Relaxed structures from a DFT study of an O vacancy holding one H in amorphous In2O3

They can include metastable forms and reference structures, such as a clean host or a free molecule. Learned potentials proposed many of the starting structures, and made any amorphous part.

A periodic cell (1 H, 72 In and 107 O atoms, charge +1), relaxed in r2SCAN:
180
Lattice="13.4625 0 0 0 13.4625 0 0 0 13.4625" pbc="T T T"
O 4.076 8.26 0.029
In 5.382 3.214 0.124
O 11.736 6.814 0.199
O 7.27 6.933 0.157
In 0.706 2.892 0.279
O 12.438 9.511 0.25
In 6.854 13.348 0.494
O 9.591 4.478 0.652
O 1.089 7.216 0.664
In 4.904 10.309 0.729
O 2.845 10.671 0.679
O 12.521 4.168 0.786
In 5.329 6.659 0.843
In 12.392 0.074 0.865
O 10.841 1.587 0.937
In 8.404 10.603 0.876
O 5.317 1.265 1.022
O 8.119 1.515 1.159
In 10.803 8.334 1.219
O 0.232 11.88 1.176
O 2.495 3.182 1.523
O 6.634 4.147 1.478
O 2.895 0.149 1.643
In 8.185 5.747 1.594
O 3.411 6.222 1.629
In 12.947 6.057 1.771
In 2.626 8.314 1.824
O 5.742 11.959 1.799
O 0.028 1.724 1.948
O 8.35 12.358 1.929
In 9.656 0.407 2.346
In 12.785 10.194 2.37
In 2.049 11.744 2.374
In 11.693 2.856 2.471
O 9.581 7.138 2.457
O 4.604 9.181 2.555
O 10.615 10.027 2.635
In 7.795 2.868 2.732
In 4.706 0.14 2.85
O 6.278 6.454 2.762
O 12.541 7.949 2.782
O 1.322 9.753 2.807
O 7.761 9.754 2.813
In 2.812 4.715 2.918
O 11.473 12.988 2.9
In 1.919 1.653 2.961
O 0.947 5.636 3.138
O 11.873 4.756 3.442
O 9.757 2.197 3.481
In 6.31 8.352 3.527
O 8.338 4.803 3.577
In 7.104 11.644 3.679
O 1.289 13.247 3.744
O 3.647 11.732 3.786
O 6.422 0.141 3.974
O 2.638 7.912 4.041
In 9.475 8.604 4.031
O 6.285 2.939 4.101
In 0.552 7.765 4.246
In 10.123 5.42 4.347
O 3.579 1.193 4.395
O 1.872 3.324 4.362
In 6.332 5.015 4.441
In 10.7 11.481 4.412
O 12.45 2.103 4.471
O 4.189 4.918 4.486
O 12.807 11.184 4.454
In 3.822 9.729 4.603
In 12.914 13.448 4.594
O 8.83 12.372 4.704
In 0.119 4.418 4.78
O 7.754 7.899 4.987
O 10.604 7.148 5.224
O 5.945 10.61 5.247
O 5.03 8.023 5.306
In 2.754 12.83 5.338
In 6.579 1.504 5.531
In 10.701 1.98 5.642
O 1.04 6.229 5.646
In 3.398 6.562 5.576
O 10.125 9.881 5.599
In 3.309 2.934 5.874
O 11.211 13.227 5.906
O 10.312 4.08 6.021
O 13.117 8.696 5.97
O 2.472 10.45 6.078
O 8.642 1.699 6.212
In 0.291 10.677 6.4
O 0.876 12.761 6.408
O 6.901 4.626 6.487
In 6.712 8.873 6.488
O 13.142 4.057 6.722
In 11.091 8.445 6.746
In 8.753 12.908 6.708
O 5.087 2.309 6.853
O 2.019 1.848 7.128
O 3.742 4.892 7.136
O 3.957 12.854 7.096
O 6.722 13.461 7.061
In 8.615 3.743 7.278
O 2.802 7.584 7.261
In 5.765 11.597 7.269
In 0.617 7.279 7.436
O 7.814 10.83 7.458
O 11.578 1.82 7.712
In 11.55 4.95 7.657
O 5.046 9.757 7.863
In 5.491 4.113 8.03
In 2.956 9.581 8.02
In 0.314 2.631 8.117
O 12.05 6.958 8.051
O 12.532 11.251 8.133
In 11.839 13.214 8.077
O 6.985 7.779 8.201
H 9.758 12.739 8.199
In 2.041 13.357 8.152
O 0.906 9.184 8.332
In 5.167 0.72 8.414
O 9.628 5.307 8.37
O 10.037 8.635 8.556
O 8.89 2.486 8.941
O 1.127 5.856 8.862
In 3.128 6.147 8.857
O 0.236 0.534 9.014
In 8.99 10.309 9.087
O 2.26 11.391 9.185
In 8.199 6.517 9.264
O 12.344 3.869 9.359
O 7.023 4.734 9.419
O 5.594 2.395 9.543
O 5.664 12.316 9.519
O 3.398 0.661 9.635
In 5.745 8.757 9.629
O 3.789 7.983 9.675
In 10.801 2.504 9.769
In 0.205 10.397 9.814
O 1.476 3.094 9.857
O 4.214 4.697 9.916
In 11.184 7.47 9.975
O 11.275 0.516 10.319
In 3.417 2.693 10.377
In 7.488 2.674 10.414
In 0.474 4.866 10.529
O 7.49 9.734 10.473
O 10.046 11.261 10.588
In 3.746 12.116 10.556
O 9.354 7.091 10.947
O 6.502 7.193 10.891
O 12.242 9.024 10.897
In 13.337 0.292 11.009
O 4.6 10.171 11.08
In 5.832 5.276 11.183
O 12.392 6.167 11.226
In 6.491 11.32 11.439
O 13.128 11.703 11.393
O 1.884 6.867 11.517
O 10.483 3.439 11.641
In 3.192 8.576 11.588
In 9.728 13.088 11.587
O 8.536 1.328 11.682
O 1.362 9.567 11.654
O 2.292 12.833 11.958
O 6.853 3.659 12.104
In 7.936 8.243 12.129
In 11.316 10.529 12.185
O 3.88 2.331 12.345
O 1.304 4.295 12.394
In 13.454 7.881 12.385
O 5.174 12.626 12.482
O 8.024 12.186 12.618
In 11.171 5.053 12.719
O 0.029 1.146 12.798
O 4.591 5.205 12.906
In 1.226 11.252 12.863
In 3.652 0.457 13.193
In 9.293 2.611 13.192
In 2.498 5.773 13.174
O 9.579 9.312 13.187
O 6.719 9.869 13.223
O 10.953 12.396 13.166

A periodic cell (1 H, 72 In and 107 O atoms, charge +1), relaxed in HSE06:
180
Lattice="13.4625 0 0 0 13.4625 0 0 0 13.4625" pbc="T T T"
In 5.399 3.22 0.094
O 4.034 8.282 0.083
O 11.729 6.812 0.243
O 7.252 6.976 0.181
In 0.669 2.895 0.277
O 12.402 9.497 0.265
In 6.856 13.36 0.482
O 9.558 4.49 0.603
O 2.947 10.91 0.601
O 1.074 7.176 0.696
O 12.512 4.176 0.832
In 5.316 6.656 0.841
In 4.895 10.294 0.798
In 12.403 0.067 0.85
O 10.864 1.586 0.945
In 8.351 10.61 0.873
O 5.341 1.288 1.016
O 8.142 1.521 1.121
O 0.244 11.882 1.143
In 10.774 8.355 1.204
O 2.43 3.222 1.535
O 6.641 4.159 1.452
O 2.921 0.209 1.641
In 8.187 5.767 1.58
O 3.406 6.193 1.632
In 12.944 6.065 1.805
O 5.746 11.983 1.792
O 0.02 1.717 1.942
In 2.61 8.231 1.879
O 8.355 12.364 1.929
In 9.664 0.408 2.318
In 2.074 11.782 2.334
O 9.562 7.174 2.438
In 12.828 10.154 2.355
In 11.703 2.839 2.5
O 4.58 9.17 2.597
In 7.825 2.888 2.679
O 1.395 9.785 2.68
O 10.648 9.998 2.655
In 4.722 0.165 2.834
O 6.266 6.457 2.763
O 12.593 7.954 2.827
O 7.72 9.773 2.803
In 1.915 1.671 2.942
In 2.781 4.719 2.94
O 11.463 12.98 2.884
O 0.928 5.637 3.19
O 9.747 2.187 3.455
O 11.869 4.737 3.479
In 6.306 8.348 3.534
O 8.349 4.819 3.554
In 7.109 11.645 3.695
O 1.29 13.266 3.711
O 3.626 11.736 3.796
O 6.394 0.113 4.002
In 9.487 8.592 4.037
O 6.334 2.912 4.062
O 2.588 7.914 4.079
In 0.522 7.708 4.325
O 3.572 1.218 4.365
O 1.862 3.323 4.379
In 6.319 4.972 4.4
In 10.119 5.383 4.381
O 12.83 11.167 4.411
In 10.713 11.464 4.393
O 12.423 2.08 4.471
O 4.182 4.946 4.473
In 12.913 13.443 4.539
In 3.802 9.739 4.609
O 8.837 12.325 4.731
In 0.113 4.406 4.815
O 7.748 7.958 4.99
O 10.589 7.124 5.232
O 5.01 8.036 5.305
O 5.938 10.613 5.277
In 2.766 12.886 5.305
In 6.605 1.501 5.518
In 3.403 6.567 5.595
O 10.177 9.857 5.577
In 10.704 1.944 5.67
O 1.024 6.208 5.711
In 3.287 2.921 5.887
O 11.264 13.202 5.878
O 10.305 4.045 6.032
O 13.143 8.699 6.039
O 2.443 10.381 6.095
O 8.649 1.675 6.224
In 0.301 10.704 6.337
O 6.891 4.582 6.449
O 0.917 12.764 6.365
In 6.677 8.876 6.49
O 13.105 4.032 6.737
In 11.105 8.428 6.746
In 8.719 12.861 6.722
O 5.081 2.295 6.808
O 6.708 13.452 7.045
O 2.001 1.853 7.134
O 3.748 4.872 7.135
O 3.941 12.85 7.069
In 8.606 3.747 7.268
O 2.822 7.55 7.298
In 5.747 11.591 7.29
In 0.623 7.26 7.504
O 7.814 10.862 7.501
O 11.578 1.785 7.716
In 11.526 4.939 7.675
O 5.026 9.747 7.884
In 5.487 4.081 8.003
In 2.943 9.563 8.022
In 11.862 13.189 8.04
In 0.297 2.615 8.126
O 12.047 6.933 8.069
O 12.623 11.253 8.105
In 2.032 13.344 8.132
O 7.05 7.859 8.222
H 9.797 12.739 8.163
O 9.591 5.345 8.309
In 5.154 0.718 8.376
O 0.968 9.077 8.488
O 10.13 8.706 8.564
O 1.145 5.823 8.904
In 3.136 6.121 8.872
O 0.234 0.518 9.005
O 8.9 2.552 8.957
In 8.969 10.278 9.113
O 2.267 11.393 9.168
In 8.178 6.505 9.269
O 12.312 3.853 9.353
O 6.981 4.752 9.382
O 5.615 2.379 9.492
O 5.638 12.318 9.483
O 3.396 0.678 9.587
In 5.745 8.752 9.643
O 3.842 7.904 9.745
In 10.794 2.478 9.787
In 0.227 10.398 9.822
O 1.434 3.065 9.88
O 4.186 4.646 9.914
In 11.199 7.499 9.987
O 11.269 0.504 10.315
In 3.381 2.669 10.381
In 7.47 2.66 10.4
In 0.429 4.838 10.535
O 7.467 9.743 10.502
In 3.749 12.135 10.521
O 10.036 11.248 10.596
O 9.348 7.14 10.905
O 6.525 7.171 10.885
O 12.259 9.03 10.93
In 13.31 0.298 10.995
In 5.79 5.276 11.147
O 4.583 10.185 11.065
O 12.381 6.172 11.246
O 13.152 11.712 11.377
In 6.46 11.316 11.466
O 8.591 1.355 11.644
O 1.875 6.907 11.574
In 3.191 8.591 11.609
In 9.719 13.072 11.575
O 10.576 3.422 11.67
O 1.374 9.589 11.712
O 2.323 12.883 11.912
O 6.807 3.668 12.047
In 7.931 8.242 12.128
In 11.334 10.543 12.185
O 3.88 2.334 12.342
O 1.259 4.308 12.403
In 0.007 7.891 12.413
O 5.232 12.736 12.411
O 8.015 12.194 12.614
O 0.024 1.147 12.783
In 11.193 5.056 12.753
In 1.276 11.315 12.835
O 4.582 5.226 12.897
O 10.973 12.412 13.132
In 3.676 0.45 13.185
In 9.36 2.594 13.178
In 2.481 5.759 13.177
O 9.539 9.331 13.199
O 6.674 9.889 13.232

A periodic cell (72 In and 108 O atoms), relaxed in r2SCAN:
180
Lattice="13.4625 0 0 0 13.4625 0 0 0 13.4625" pbc="T T T"
In 5.38 3.242 0.105
O 4.042 8.309 0.064
O 11.728 6.839 0.218
O 7.289 7 0.17
In 0.693 2.922 0.267
O 12.454 9.506 0.292
In 6.865 13.384 0.437
O 2.983 11.02 0.542
O 9.581 4.501 0.657
O 1.091 7.172 0.672
In 4.908 10.306 0.737
O 12.511 4.2 0.77
In 5.346 6.695 0.836
In 8.393 10.637 0.834
In 12.4 0.102 0.855
O 10.844 1.621 0.921
O 5.335 1.293 0.984
O 8.123 1.548 1.132
O 0.252 11.915 1.15
In 10.803 8.359 1.245
O 2.475 3.262 1.51
O 6.627 4.191 1.463
O 2.908 0.261 1.622
In 8.191 5.79 1.597
O 3.434 6.219 1.632
In 12.946 6.069 1.777
O 5.742 11.997 1.753
In 2.621 8.236 1.884
O 8.344 12.387 1.891
O 0.016 1.777 1.95
In 9.658 0.421 2.32
In 2.093 11.822 2.311
In 12.856 10.19 2.358
In 11.669 2.893 2.456
O 9.614 7.142 2.504
O 4.578 9.192 2.568
In 7.81 2.904 2.702
O 1.439 9.818 2.659
O 10.654 10.033 2.655
In 4.726 0.198 2.807
O 6.282 6.498 2.764
O 12.603 7.979 2.808
O 7.76 9.775 2.779
In 1.922 1.714 2.933
In 2.794 4.749 2.943
O 11.489 13.038 2.895
O 0.925 5.651 3.178
O 11.857 4.788 3.436
O 9.756 2.21 3.464
In 6.313 8.398 3.546
O 8.34 4.831 3.575
In 7.089 11.664 3.634
O 1.294 13.307 3.693
O 3.642 11.78 3.774
O 6.433 0.171 3.936
O 6.285 2.962 4.058
O 2.583 7.92 4.086
In 9.502 8.647 4.054
In 0.504 7.684 4.338
O 3.603 1.262 4.359
O 1.864 3.345 4.371
In 6.328 5.034 4.421
In 10.117 5.479 4.352
O 12.853 11.19 4.384
In 10.731 11.515 4.381
O 12.451 2.16 4.475
O 4.185 4.943 4.494
In 12.932 0.039 4.572
In 3.81 9.762 4.601
O 8.836 12.375 4.631
In 0.077 4.373 4.798
O 7.778 7.923 4.98
O 10.657 7.189 5.249
O 5.898 10.601 5.159
O 5.03 8.027 5.303
In 2.776 12.933 5.283
In 6.567 1.533 5.497
In 3.42 6.579 5.605
O 10.182 9.926 5.599
In 10.707 1.985 5.661
O 1.001 6.178 5.715
In 3.29 2.977 5.898
O 11.233 13.231 5.859
O 10.304 4.096 6.002
O 13.172 8.711 6.064
O 2.445 10.395 6.098
O 8.631 1.711 6.185
In 0.312 10.732 6.298
O 0.91 12.799 6.321
O 6.882 4.609 6.462
In 6.739 8.873 6.505
In 8.72 12.919 6.626
O 13.091 4.018 6.739
O 5.078 2.312 6.829
In 11.12 8.5 6.788
O 6.692 13.443 6.984
O 1.996 1.866 7.126
O 3.94 12.859 7.051
O 3.742 4.879 7.15
In 5.733 11.574 7.221
In 8.606 3.76 7.256
O 2.804 7.545 7.296
O 7.689 10.68 7.381
In 0.62 7.236 7.519
O 11.546 1.771 7.724
In 11.524 4.963 7.668
O 4.997 9.743 7.847
In 5.493 4.104 8.03
In 2.93 9.553 8.042
In 0.242 2.563 8.115
O 12.04 6.96 8.089
O 12.649 11.188 8.076
In 11.731 13.116 8.118
In 2.026 13.339 8.111
O 6.897 7.665 8.164
O 9.591 5.35 8.317
O 9.732 12.465 8.312
In 5.177 0.715 8.37
O 10.063 8.74 8.576
O 1.013 8.968 8.635
O 8.879 2.524 8.927
O 1.152 5.719 8.861
In 3.132 6.141 8.904
O 0.198 0.453 8.954
In 9.085 10.529 9.002
O 2.256 11.395 9.163
In 8.19 6.533 9.272
O 12.293 3.854 9.353
O 7.006 4.74 9.416
O 5.658 12.314 9.447
O 5.603 2.381 9.515
O 3.397 0.672 9.57
In 5.787 8.776 9.596
O 3.873 7.922 9.725
In 10.774 2.469 9.783
In 0.218 10.405 9.822
O 1.357 2.932 9.94
O 4.186 4.65 9.936
In 11.182 7.54 9.992
O 11.345 0.557 10.417
In 3.365 2.668 10.367
In 7.478 2.662 10.406
O 7.529 9.78 10.398
In 0.416 4.799 10.525
In 3.759 12.145 10.515
O 10.062 11.184 10.749
O 6.542 7.207 10.893
O 12.275 9.034 10.946
In 13.453 0.347 10.985
O 9.373 7.083 10.95
O 4.602 10.2 11.051
In 5.827 5.292 11.16
O 12.399 6.178 11.229
In 6.505 11.335 11.391
O 13.145 11.742 11.382
O 1.909 6.899 11.522
O 10.46 3.492 11.625
In 3.209 8.607 11.579
In 9.775 13.076 11.574
O 8.574 1.334 11.654
O 1.386 9.593 11.724
O 2.26 12.939 11.854
O 6.846 3.669 12.087
In 7.965 8.288 12.097
In 11.366 10.55 12.248
O 3.864 2.356 12.338
O 5.21 12.741 12.346
O 1.313 4.305 12.369
In 0.027 7.886 12.384
O 8.023 12.205 12.594
In 11.147 5.101 12.709
O 0.053 1.166 12.805
In 1.258 11.334 12.826
O 4.605 5.251 12.895
In 3.658 0.454 13.156
In 9.306 2.631 13.169
In 2.508 5.772 13.159
O 9.576 9.304 13.222
O 6.707 9.896 13.183
O 10.944 12.411 13.234

A periodic cell (1 H, 72 In and 107 O atoms, net moment 1 μB), relaxed in r2SCAN:
180
Lattice="13.4625 0 0 0 13.4625 0 0 0 13.4625" pbc="T T T"
In 5.421 3.228 0.049
O 4.094 8.284 0.015
In 0.73 2.908 0.229
O 11.747 6.895 0.188
O 7.324 7.055 0.268
O 12.414 9.629 0.301
In 6.898 13.296 0.545
O 9.613 4.504 0.59
O 12.581 4.239 0.739
O 1.103 7.254 0.666
In 4.925 10.384 0.701
In 12.455 0.177 0.766
In 5.349 6.701 0.82
O 2.845 10.625 0.783
O 10.899 1.684 0.932
O 5.375 1.258 1.001
In 8.344 10.552 0.972
O 8.157 1.528 1.093
O 0.26 11.952 1.159
In 10.805 8.379 1.259
O 6.654 4.147 1.436
O 2.497 3.264 1.503
In 8.204 5.747 1.597
O 3.42 6.267 1.615
O 2.944 0.165 1.651
In 12.954 6.127 1.758
In 2.658 8.397 1.798
O 0.059 1.747 1.947
O 5.806 11.944 1.9
O 8.426 12.353 1.974
In 9.669 0.483 2.27
In 11.686 3.004 2.401
In 12.771 10.254 2.381
In 2.05 11.781 2.405
O 9.62 7.137 2.522
O 4.652 9.214 2.546
In 7.754 2.851 2.7
O 10.588 10.06 2.674
O 11.464 12.978 2.681
O 6.274 6.449 2.763
O 12.557 8.004 2.802
In 4.745 0.133 2.877
In 2.005 1.715 2.911
In 2.819 4.786 2.924
O 1.307 9.796 2.867
O 7.781 9.787 2.916
O 0.942 5.689 3.147
O 11.845 4.883 3.386
O 9.714 2.197 3.476
In 6.34 8.346 3.537
O 8.35 4.792 3.555
In 7.156 11.686 3.818
O 3.616 11.812 3.844
O 1.318 13.327 3.768
O 6.505 0.218 3.926
O 2.688 7.948 4.036
O 6.272 2.942 4.09
In 9.534 8.636 4.099
In 12.852 0.2 4.186
In 0.603 7.78 4.247
O 1.87 3.355 4.345
In 10.099 5.523 4.337
O 12.763 11.288 4.326
O 3.602 1.242 4.389
O 12.394 2.297 4.367
In 6.331 5.015 4.425
O 4.191 4.959 4.477
In 10.632 11.587 4.451
In 3.878 9.776 4.567
In 0.101 4.449 4.737
O 7.801 7.874 4.99
O 8.789 12.382 4.983
O 5.864 10.62 5.245
O 10.67 7.175 5.33
O 5.072 8.03 5.314
In 2.725 12.962 5.389
In 6.599 1.519 5.545
In 10.639 2.025 5.598
In 3.438 6.598 5.6
O 10.239 9.923 5.609
O 11.357 13.387 5.59
O 1.123 6.25 5.662
In 3.271 2.973 5.891
O 10.268 4.115 5.985
O 13.238 8.705 6.023
O 2.424 10.435 6.013
In 0.303 10.737 6.117
O 8.619 1.7 6.335
O 6.854 4.564 6.452
In 6.76 8.816 6.523
O 0.798 12.811 6.476
O 13.072 4.106 6.659
O 5.024 2.247 6.821
In 11.168 8.554 6.83
O 6.591 13.399 7.008
O 1.938 1.843 7.125
O 3.744 4.839 7.106
In 8.644 12.985 7.119
O 3.857 12.799 7.152
In 8.597 3.832 7.292
In 5.708 11.506 7.296
O 2.93 7.561 7.365
O 7.659 10.606 7.416
In 0.686 7.25 7.483
In 11.511 5.068 7.587
In 12.151 13.085 7.598
O 11.63 1.735 7.683
H 10.331 12.463 7.683
In 2.875 9.645 7.924
O 12.656 11.018 7.94
In 5.475 4.003 8.023
O 4.941 9.682 7.95
In 0.222 2.671 8.072
O 12.099 7.033 8.087
O 6.938 7.657 8.203
In 1.938 13.393 8.247
O 9.603 5.441 8.289
In 5.118 0.66 8.42
O 10.043 8.751 8.601
O 1.157 5.689 8.782
O 1.149 8.848 8.77
In 3.147 6.027 8.859
O 8.987 2.631 8.959
O 0.037 0.389 9.115
In 8.955 10.476 9.098
O 2.167 11.382 9.13
O 12.278 3.956 9.262
O 8.459 12.605 9.288
O 6.986 4.736 9.36
In 8.217 6.52 9.358
O 5.702 2.298 9.468
O 5.528 12.251 9.546
O 3.347 0.651 9.656
In 10.874 2.498 9.749
In 5.781 8.65 9.653
In 0.218 10.357 9.762
O 1.315 3.006 9.856
O 4.15 4.462 9.875
In 11.202 7.561 9.984
O 4.223 7.299 10.103
In 3.238 2.627 10.443
In 7.501 2.718 10.378
In 0.45 4.857 10.514
O 7.515 9.706 10.495
In 3.668 11.979 10.504
O 10.268 11.148 10.615
O 6.755 7.124 10.926
O 12.312 9.031 10.945
O 9.488 7.025 11.042
O 4.557 10.033 10.965
In 12.794 0.228 11.09
In 5.692 5.354 11.064
O 12.414 6.175 11.213
In 9.395 12.977 11.173
In 6.496 11.307 11.378
O 13.252 11.659 11.351
O 1.811 6.814 11.503
In 3.206 8.455 11.546
O 8.627 1.403 11.597
O 10.66 3.412 11.651
O 1.437 9.528 11.743
O 6.8 3.747 12.013
O 2.469 12.707 12.024
In 8.039 8.263 12.162
In 11.418 10.629 12.204
O 3.913 2.267 12.343
O 1.427 4.236 12.316
In 0.031 7.886 12.36
O 8.041 12.18 12.608
O 11.211 12.871 12.575
O 0.163 1.143 12.716
In 11.143 5.158 12.659
O 5.226 12.399 12.673
O 4.593 5.245 12.884
In 1.28 11.239 12.881
In 9.391 2.599 13.135
In 3.751 0.393 13.197
In 2.498 5.77 13.181
O 6.732 9.867 13.232
O 9.597 9.373 13.251

A periodic cell (1 H, 72 In and 107 O atoms, net moment 1 μB), relaxed in HSE06:
180
Lattice="13.4625 0 0 0 13.4625 0 0 0 13.4625" pbc="T T T"
In 5.44 3.218 0.022
O 4.087 8.281 0.03
In 0.73 2.914 0.238
O 11.767 6.886 0.223
O 7.308 7.052 0.259
O 12.368 9.629 0.314
O 9.601 4.505 0.537
In 6.898 13.283 0.569
O 1.104 7.257 0.68
In 4.925 10.401 0.731
In 12.48 0.171 0.767
O 12.607 4.244 0.792
In 5.34 6.693 0.808
O 2.863 10.653 0.782
O 5.394 1.259 0.992
O 10.934 1.677 0.964
In 8.325 10.519 1.01
O 8.196 1.515 1.064
O 0.269 11.939 1.132
In 10.79 8.372 1.25
O 6.675 4.13 1.407
O 2.469 3.265 1.53
In 8.207 5.744 1.569
O 3.416 6.251 1.604
O 2.959 0.171 1.656
In 12.977 6.143 1.79
In 2.66 8.39 1.802
O 0.072 1.742 1.943
O 5.808 11.952 1.93
O 8.432 12.344 1.952
In 9.687 0.462 2.26
In 11.731 2.969 2.445
In 12.768 10.234 2.382
In 2.044 11.783 2.395
O 9.615 7.132 2.506
O 4.647 9.212 2.556
In 7.792 2.851 2.66
O 10.589 10.03 2.688
O 11.472 12.958 2.674
O 6.273 6.44 2.752
O 12.578 7.999 2.831
O 1.307 9.801 2.831
In 4.737 0.132 2.885
In 1.994 1.711 2.922
In 2.816 4.787 2.928
O 7.749 9.786 2.93
O 0.955 5.695 3.172
O 11.868 4.851 3.417
O 9.71 2.165 3.467
O 8.363 4.792 3.523
In 6.323 8.324 3.542
O 1.302 13.317 3.75
In 7.142 11.678 3.836
O 3.594 11.802 3.843
O 6.462 0.184 3.971
O 2.678 7.962 4.037
O 6.321 2.909 4.056
In 9.524 8.606 4.093
In 12.843 0.155 4.197
In 10.11 5.486 4.329
In 0.611 7.802 4.274
O 12.758 11.261 4.334
O 3.567 1.231 4.381
O 12.383 2.236 4.381
O 1.872 3.365 4.365
In 6.326 4.969 4.383
O 4.2 5.005 4.455
In 10.632 11.553 4.465
In 3.876 9.783 4.567
In 0.128 4.488 4.766
O 7.782 7.908 4.992
O 8.79 12.348 4.978
O 10.64 7.145 5.321
O 5.059 8.056 5.316
O 5.847 10.633 5.265
In 2.72 12.948 5.377
In 6.608 1.516 5.548
In 10.637 1.994 5.608
In 3.443 6.615 5.597
O 10.241 9.883 5.59
O 11.36 13.353 5.602
O 1.125 6.276 5.681
In 3.235 2.948 5.918
O 10.266 4.085 5.973
O 13.23 8.709 6.041
O 2.411 10.406 6.01
In 0.3 10.739 6.133
O 8.624 1.677 6.347
O 6.847 4.515 6.413
In 6.752 8.846 6.519
O 0.828 12.808 6.46
O 13.048 4.14 6.663
O 5 2.234 6.781
In 11.156 8.521 6.812
O 6.587 13.395 7.016
O 3.754 4.823 7.099
O 3.843 12.812 7.147
In 8.634 12.959 7.108
O 1.896 1.869 7.151
In 8.598 3.854 7.26
In 5.695 11.518 7.303
O 2.934 7.545 7.371
O 7.642 10.619 7.431
In 0.683 7.25 7.507
In 11.472 5.081 7.587
In 12.142 13.089 7.614
O 11.648 1.725 7.683
H 10.331 12.44 7.673
In 2.872 9.637 7.912
In 5.481 3.973 7.998
O 4.922 9.71 7.97
O 12.694 11.056 7.953
In 0.179 2.688 8.064
O 12.094 7.03 8.097
O 9.551 5.526 8.182
O 6.936 7.711 8.204
In 1.93 13.409 8.239
In 5.106 0.668 8.413
O 10.104 8.825 8.59
O 1.173 5.714 8.819
In 3.164 6 8.843
O 1.15 8.868 8.755
O 9.048 2.764 8.966
O 0.037 0.368 9.127
In 8.939 10.474 9.117
O 2.173 11.394 9.12
O 12.24 3.985 9.244
O 5.844 2.288 9.345
O 6.95 4.776 9.338
In 8.184 6.531 9.335
O 8.513 12.601 9.267
O 3.342 0.708 9.633
O 5.514 12.278 9.568
In 5.759 8.652 9.656
In 10.89 2.503 9.787
In 0.236 10.37 9.758
O 1.233 3.013 9.873
O 4.13 4.407 9.867
In 11.198 7.606 9.985
O 4.203 7.288 10.098
In 7.543 2.744 10.353
In 3.131 2.639 10.488
In 0.408 4.872 10.513
O 7.477 9.72 10.502
In 3.661 11.977 10.481
O 10.208 11.11 10.691
O 6.725 7.123 10.926
In 5.667 5.346 11.039
O 9.448 7.101 10.964
O 12.337 9.038 10.953
O 4.537 10.031 10.958
In 12.823 0.231 11.101
O 12.398 6.192 11.233
In 9.392 12.971 11.168
O 13.273 11.659 11.35
In 6.468 11.306 11.405
O 8.771 1.466 11.512
O 1.808 6.834 11.538
In 3.21 8.451 11.56
O 10.818 3.378 11.71
O 1.449 9.53 11.768
O 6.759 3.73 11.959
O 2.494 12.717 12.007
In 8.014 8.265 12.151
In 11.453 10.65 12.203
O 3.906 2.253 12.341
O 1.411 4.246 12.318
In 0.043 7.892 12.371
O 7.994 12.25 12.565
O 11.242 12.888 12.557
O 0.181 1.148 12.725
In 11.215 5.131 12.719
O 5.213 12.375 12.72
O 4.59 5.239 12.875
In 1.319 11.254 12.87
In 9.48 2.572 13.132
In 3.767 0.385 13.204
In 2.496 5.77 13.182
O 9.545 9.341 13.286
O 6.721 9.894 13.251
